Relaxed structures from a DFT study of NF3 adsorbed on hydroxylated α-Al2O3(0001), with 15.3 bridging OH per nm²

They can include metastable forms and reference structures, such as a clean host or a free molecule. Learned potentials proposed many of the starting structures, and made any amorphous part.

A slab (Al49F3H21NO84), relaxed in r2SCAN+rVV10 with the first 35 atoms held:
158
Lattice="12.5758 0 0 -6.2879 10.891 0 0 0 24" pbc="T T F"
Al 0.001 0 5
Al 8.085 1.556 5
Al 3.594 3.112 5
Al -0.897 4.668 5
Al 7.187 6.224 5
Al 2.696 7.78 5
Al -1.796 9.335 5
O 11.002 0.59 5.137
O 1.299 1.069 5.137
O 3.871 1.453 5.137
O 6.511 2.146 5.137
O 9.383 2.625 5.137
O -0.621 3.009 5.137
O 2.019 3.702 5.137
O 4.892 4.181 5.137
O 7.464 4.565 5.137
O -2.472 5.258 5.137
O 0.401 5.737 5.137
O 2.972 6.121 5.137
O 5.612 6.814 5.137
O -4.091 7.293 5.137
O -1.519 7.677 5.137
O 1.121 8.369 5.137
O 3.994 8.848 5.137
O 6.565 9.233 5.137
O -3.37 9.925 5.137
O -0.498 10.404 5.137
O 2.074 10.789 5.137
Al 5.391 1.038 6.002
Al 0.899 2.594 6.002
Al 8.984 4.149 6.002
Al 4.492 5.705 6.002
Al 0.001 7.261 6.002
Al -4.49 8.817 6.002
Al 3.594 10.373 6.002
Al 2.696 0.519 6.281
Al 10.78 2.075 6.281
Al 6.289 3.631 6.281
Al 1.797 5.187 6.281
Al -2.694 6.743 6.281
Al 5.391 8.299 6.282
Al 0.899 9.854 6.281
O 4.275 0.066 7.281
O 6.789 0.559 7.278
O 9.598 0.933 7.279
O -0.216 1.621 7.281
O 2.297 2.115 7.278
O 5.107 2.489 7.279
O 7.868 3.177 7.281
O 10.382 3.671 7.278
O 0.615 4.045 7.279
O 3.377 4.733 7.28
O 5.891 5.227 7.278
O 8.7 5.601 7.279
O -1.115 6.289 7.281
O 1.399 6.783 7.278
O 4.208 7.157 7.279
O 6.97 7.845 7.281
O -3.092 8.338 7.279
O -0.283 8.712 7.279
O 2.479 9.401 7.281
O 4.992 9.894 7.279
O -4.774 10.268 7.279
Al 3.595 3.11 8.15
Al 8.086 1.555 8.151
Al -0.897 4.666 8.152
Al 7.188 6.222 8.151
Al 2.696 7.778 8.151
Al -1.795 9.334 8.151
Al -6.286 10.89 8.151
Al 5.388 1.038 8.612
Al 0.896 2.594 8.611
Al 8.981 4.15 8.612
Al 4.489 5.706 8.611
Al -0.002 7.262 8.612
Al -4.494 8.818 8.612
Al 3.591 10.374 8.612
O 8.36 0.121 9.464
O 11.186 0.478 9.469
O 1.112 0.965 9.467
O 3.869 1.676 9.463
O 6.694 2.034 9.468
O 9.197 2.521 9.467
O -0.623 3.232 9.463
O 2.204 3.589 9.466
O 4.706 4.076 9.465
O 7.462 4.789 9.464
O -2.288 5.146 9.469
O 0.214 5.632 9.466
O 2.97 6.345 9.463
O 5.796 6.701 9.469
O 8.298 7.188 9.467
O -1.521 7.9 9.464
O 1.305 8.258 9.468
O 3.807 8.744 9.467
O 6.564 9.456 9.464
O -3.187 9.813 9.469
O -0.685 10.3 9.467
Al 2.696 0.518 10.386
Al 10.781 2.074 10.387
Al 6.29 3.629 10.387
Al 1.798 5.186 10.385
Al -2.693 6.741 10.388
Al 5.391 8.297 10.388
Al 0.899 9.853 10.387
Al 12.554 0.02 10.723
Al 8.063 1.577 10.723
Al 3.573 3.131 10.719
Al -0.919 4.688 10.724
Al 7.164 6.244 10.723
Al 2.673 7.8 10.722
Al -1.819 9.355 10.723
O 6.938 0.444 11.61
H 4.824 0.6 11.649
O 9.604 1.099 11.568
O -0.422 1.542 11.629
O 2.45 2.001 11.615
H 0.331 2.158 11.648
O 5.113 2.656 11.568
O 7.662 3.098 11.629
O -2.044 3.555 11.611
O 0.624 4.209 11.563
O 3.174 4.655 11.621
O 6.039 5.111 11.611
H 3.925 5.273 11.64
O 8.706 5.767 11.569
O -1.321 6.209 11.63
O 1.546 6.668 11.608
O 4.213 7.321 11.568
O 6.763 7.765 11.63
O -2.943 8.223 11.611
O -0.277 8.879 11.569
O 2.272 9.321 11.629
O 5.141 9.778 11.611
O -4.768 10.436 11.569
O -2.219 10.878 11.629
H 8.415 3.713 11.65
H -0.567 6.823 11.65
H 7.516 8.379 11.651
H 3.025 9.935 11.651
H 7.333 0.159 12.438
H 2.862 1.705 12.43
H -1.649 3.27 12.438
H 6.436 4.825 12.438
H 1.934 6.397 12.443
H -2.547 7.938 12.437
H 5.536 9.492 12.438
H 9.772 1.357 12.474
H 5.277 2.918 12.473
H 0.809 4.439 12.473
H 8.874 6.025 12.474
H 4.381 7.574 12.475
H -0.11 9.138 12.474
H -4.601 10.697 12.474
F 3.341 3.372 14.357
N 2.34 4.319 14.374
F 3.06 5.492 14.497
F 1.846 4.167 15.661

A slab (Al49F3H21NO84), relaxed in r2SCAN+rVV10 with the first 35 atoms held:
158
Lattice="12.5758 0 0 -6.2879 10.891 0 0 0 24" pbc="T T F"
Al 0.001 0 5
Al 8.085 1.556 5
Al 3.594 3.112 5
Al -0.897 4.668 5
Al 7.187 6.224 5
Al 2.696 7.78 5
Al -1.796 9.335 5
O 11.002 0.59 5.137
O 1.299 1.069 5.137
O 3.871 1.453 5.137
O 6.511 2.146 5.137
O 9.383 2.625 5.137
O -0.621 3.009 5.137
O 2.019 3.702 5.137
O 4.892 4.181 5.137
O 7.464 4.565 5.137
O -2.472 5.258 5.137
O 0.401 5.737 5.137
O 2.972 6.121 5.137
O 5.612 6.814 5.137
O -4.091 7.293 5.137
O -1.519 7.677 5.137
O 1.121 8.369 5.137
O 3.994 8.848 5.137
O 6.565 9.233 5.137
O -3.37 9.925 5.137
O -0.498 10.404 5.137
O 2.074 10.789 5.137
Al 5.391 1.038 6.002
Al 0.899 2.594 6.002
Al 8.984 4.149 6.002
Al 4.492 5.705 6.002
Al 0.001 7.261 6.002
Al -4.49 8.817 6.002
Al 3.594 10.373 6.002
Al 2.696 0.519 6.281
Al 10.78 2.075 6.281
Al 6.289 3.631 6.281
Al 1.797 5.187 6.281
Al -2.694 6.743 6.281
Al 5.39 8.299 6.281
Al 0.899 9.854 6.281
O 4.275 0.066 7.281
O 6.789 0.559 7.278
O 9.598 0.933 7.279
O -0.216 1.621 7.281
O 2.297 2.115 7.278
O 5.107 2.489 7.278
O 7.869 3.177 7.281
O 10.382 3.671 7.278
O 0.615 4.045 7.279
O 3.377 4.733 7.28
O 5.891 5.227 7.278
O 8.7 5.601 7.279
O -1.114 6.289 7.281
O 1.399 6.783 7.278
O 4.208 7.157 7.279
O 6.97 7.845 7.281
O -3.092 8.338 7.278
O -0.283 8.712 7.279
O 2.479 9.401 7.281
O 4.992 9.894 7.279
O -4.775 10.268 7.279
Al 3.595 3.11 8.149
Al 8.086 1.555 8.151
Al -0.897 4.667 8.151
Al 7.188 6.222 8.151
Al 2.696 7.778 8.151
Al -1.795 9.334 8.151
Al -6.286 10.89 8.151
Al 5.388 1.038 8.611
Al 0.896 2.594 8.611
Al 8.981 4.15 8.612
Al 4.489 5.706 8.611
Al -0.002 7.262 8.612
Al -4.494 8.818 8.612
Al 3.591 10.374 8.612
O 8.36 0.121 9.464
O 11.186 0.478 9.469
O 1.112 0.964 9.466
O 3.869 1.677 9.463
O 6.695 2.034 9.468
O 9.197 2.521 9.467
O -0.622 3.233 9.464
O 2.202 3.59 9.467
O 4.706 4.075 9.464
O 7.462 4.789 9.463
O -2.288 5.146 9.468
O 0.214 5.633 9.466
O 2.97 6.345 9.463
O 5.796 6.701 9.468
O 8.298 7.188 9.467
O -1.521 7.9 9.464
O 1.305 8.258 9.468
O 3.807 8.744 9.467
O 6.564 9.456 9.464
O -3.187 9.813 9.468
O -0.684 10.3 9.467
Al 2.696 0.518 10.388
Al 10.781 2.074 10.388
Al 6.29 3.63 10.385
Al 1.797 5.186 10.385
Al -2.693 6.741 10.387
Al 5.391 8.297 10.387
Al 0.9 9.853 10.387
Al 12.554 0.021 10.723
Al 8.063 1.577 10.723
Al 3.572 3.131 10.718
Al -0.92 4.688 10.722
Al 7.165 6.244 10.722
Al 2.673 7.8 10.723
Al -1.819 9.356 10.723
O 6.938 0.444 11.61
O 9.604 1.1 11.569
O -0.422 1.542 11.629
O 2.446 2.002 11.608
O 5.112 2.656 11.568
O 7.66 3.098 11.628
O -2.043 3.555 11.611
O 0.621 4.215 11.572
O 3.175 4.656 11.619
O 6.038 5.111 11.608
H 3.928 5.272 11.635
O 8.706 5.766 11.567
O -1.321 6.209 11.628
O 1.549 6.667 11.61
H -0.569 6.825 11.649
O 4.214 7.322 11.569
O 6.763 7.765 11.629
O -2.943 8.223 11.61
H 7.517 8.379 11.65
O -0.277 8.879 11.568
O 2.272 9.321 11.629
O 5.142 9.778 11.61
O -4.768 10.435 11.568
O -2.22 10.877 11.629
H 4.821 0.602 11.651
H 0.331 2.157 11.651
H 8.412 3.713 11.651
H 3.025 9.936 11.65
H 7.335 0.158 12.437
H 2.839 1.724 12.438
H -1.644 3.27 12.436
H 6.427 4.828 12.439
H 1.939 6.385 12.441
H -2.548 7.937 12.437
H 5.538 9.493 12.437
H 9.772 1.36 12.474
H 5.292 2.916 12.47
H 0.775 4.498 12.473
H 8.875 6.022 12.473
H 4.381 7.58 12.474
H -0.109 9.137 12.474
H -4.598 10.692 12.474
N 3.131 3.785 14.384
F 4.252 4.586 14.373
F 2.112 4.726 14.425
F 3.13 3.336 15.697

A slab (Al49F3H21NO84), relaxed in r2SCAN+rVV10 with the first 35 atoms held:
158
Lattice="12.5758 0 0 -6.2879 10.891 0 0 0 24" pbc="T T F"
Al 0.001 0 5
Al 8.085 1.556 5
Al 3.594 3.112 5
Al -0.897 4.668 5
Al 7.187 6.224 5
Al 2.696 7.78 5
Al -1.796 9.335 5
O 11.002 0.59 5.137
O 1.299 1.069 5.137
O 3.871 1.453 5.137
O 6.511 2.146 5.137
O 9.383 2.625 5.137
O -0.621 3.009 5.137
O 2.019 3.702 5.137
O 4.892 4.181 5.137
O 7.464 4.565 5.137
O -2.472 5.258 5.137
O 0.401 5.737 5.137
O 2.972 6.121 5.137
O 5.612 6.814 5.137
O -4.091 7.293 5.137
O -1.519 7.677 5.137
O 1.121 8.369 5.137
O 3.994 8.848 5.137
O 6.565 9.233 5.137
O -3.37 9.925 5.137
O -0.498 10.404 5.137
O 2.074 10.789 5.137
Al 5.391 1.038 6.002
Al 0.899 2.594 6.002
Al 8.984 4.149 6.002
Al 4.492 5.705 6.002
Al 0.001 7.261 6.002
Al -4.49 8.817 6.002
Al 3.594 10.373 6.002
Al 2.696 0.519 6.281
Al 10.78 2.075 6.281
Al 6.289 3.631 6.281
Al 1.797 5.187 6.281
Al -2.694 6.743 6.281
Al 5.39 8.299 6.281
Al 0.899 9.854 6.281
O 4.275 0.066 7.281
O 6.789 0.559 7.278
O 9.598 0.933 7.279
O -0.216 1.621 7.281
O 2.297 2.115 7.277
O 5.106 2.489 7.278
O 7.868 3.177 7.281
O 10.382 3.671 7.278
O 0.615 4.045 7.279
O 3.377 4.733 7.28
O 5.891 5.227 7.278
O 8.7 5.601 7.279
O -1.114 6.289 7.281
O 1.399 6.783 7.278
O 4.208 7.157 7.279
O 6.97 7.845 7.281
O -3.092 8.338 7.278
O -0.283 8.712 7.279
O 2.479 9.401 7.28
O 4.992 9.894 7.278
O -4.775 10.268 7.279
Al 3.594 3.11 8.149
Al 8.086 1.555 8.151
Al -0.897 4.666 8.151
Al 7.188 6.222 8.151
Al 2.696 7.778 8.151
Al -1.795 9.334 8.151
Al -6.286 10.89 8.151
Al 5.388 1.038 8.611
Al 0.896 2.594 8.611
Al 8.98 4.15 8.612
Al 4.489 5.706 8.611
Al -0.002 7.262 8.611
Al -4.494 8.818 8.612
Al 3.591 10.374 8.612
O 8.36 0.121 9.464
O 11.186 0.478 9.468
O 1.112 0.965 9.467
O 3.868 1.676 9.463
O 6.694 2.034 9.468
O 9.197 2.521 9.466
O -0.623 3.233 9.463
O 2.203 3.589 9.466
O 4.706 4.075 9.464
O 7.461 4.789 9.464
O -2.288 5.146 9.468
O 0.214 5.633 9.466
O 2.97 6.345 9.463
O 5.795 6.701 9.468
O 8.298 7.188 9.466
O -1.521 7.9 9.463
O 1.304 8.257 9.468
O 3.807 8.744 9.466
O 6.564 9.456 9.464
O -3.187 9.813 9.468
O -0.685 10.3 9.466
Al 2.696 0.518 10.387
Al 10.781 2.074 10.387
Al 6.289 3.629 10.387
Al 1.797 5.186 10.385
Al -2.694 6.741 10.387
Al 5.391 8.297 10.387
Al 0.899 9.853 10.387
Al 12.554 0.021 10.723
Al 8.062 1.577 10.723
Al 3.572 3.13 10.718
Al -0.92 4.688 10.722
Al 7.164 6.244 10.723
Al 2.672 7.8 10.722
Al -1.819 9.356 10.723
O 6.938 0.444 11.61
H 4.822 0.601 11.649
O 9.604 1.099 11.568
O -0.423 1.542 11.629
O 2.448 2.002 11.612
H 0.33 2.157 11.649
O 5.112 2.655 11.566
O 7.661 3.098 11.628
O -2.044 3.555 11.61
H 8.413 3.714 11.65
O 0.622 4.211 11.566
O 3.176 4.657 11.617
O 6.037 5.112 11.608
H 3.929 5.272 11.629
O 8.706 5.766 11.567
O -1.321 6.209 11.628
O 1.55 6.666 11.612
H -0.568 6.824 11.65
O 4.213 7.323 11.57
O 6.763 7.765 11.629
O -2.943 8.223 11.61
H 7.517 8.379 11.65
O -0.277 8.878 11.567
O 2.272 9.321 11.629
O 5.142 9.778 11.611
H 3.024 9.937 11.649
O -4.769 10.436 11.569
O -2.219 10.877 11.628
H 7.332 0.159 12.437
H 2.846 1.716 12.438
H -1.649 3.27 12.437
H 6.422 4.829 12.44
H 1.951 6.385 12.438
H -2.548 7.937 12.437
H 5.54 9.493 12.436
H 9.772 1.357 12.473
H 5.277 2.914 12.472
H 0.785 4.462 12.474
H 8.874 6.022 12.474
H 4.377 7.59 12.473
H -0.109 9.135 12.473
H -4.601 10.695 12.474
F 2.172 3.937 14.371
F 4.288 4.279 14.375
N 3.093 4.963 14.469
F 3.048 5.241 15.829
